Relaxed crystal structures

HfZrTaW3 (R3m), relaxed in r2SCAN:
{"group": "R3m", "cell": {"a": 5.376, "c": 13.436}, "sites": [["Hf", "3a", 0, 0, 0], ["Zr", "3a", 0, 0, 0.2483], ["Ta", "3a", 0, 0, 0.6241], ["W", "9b", 0.1668, 0.8332, 0.4574]]}
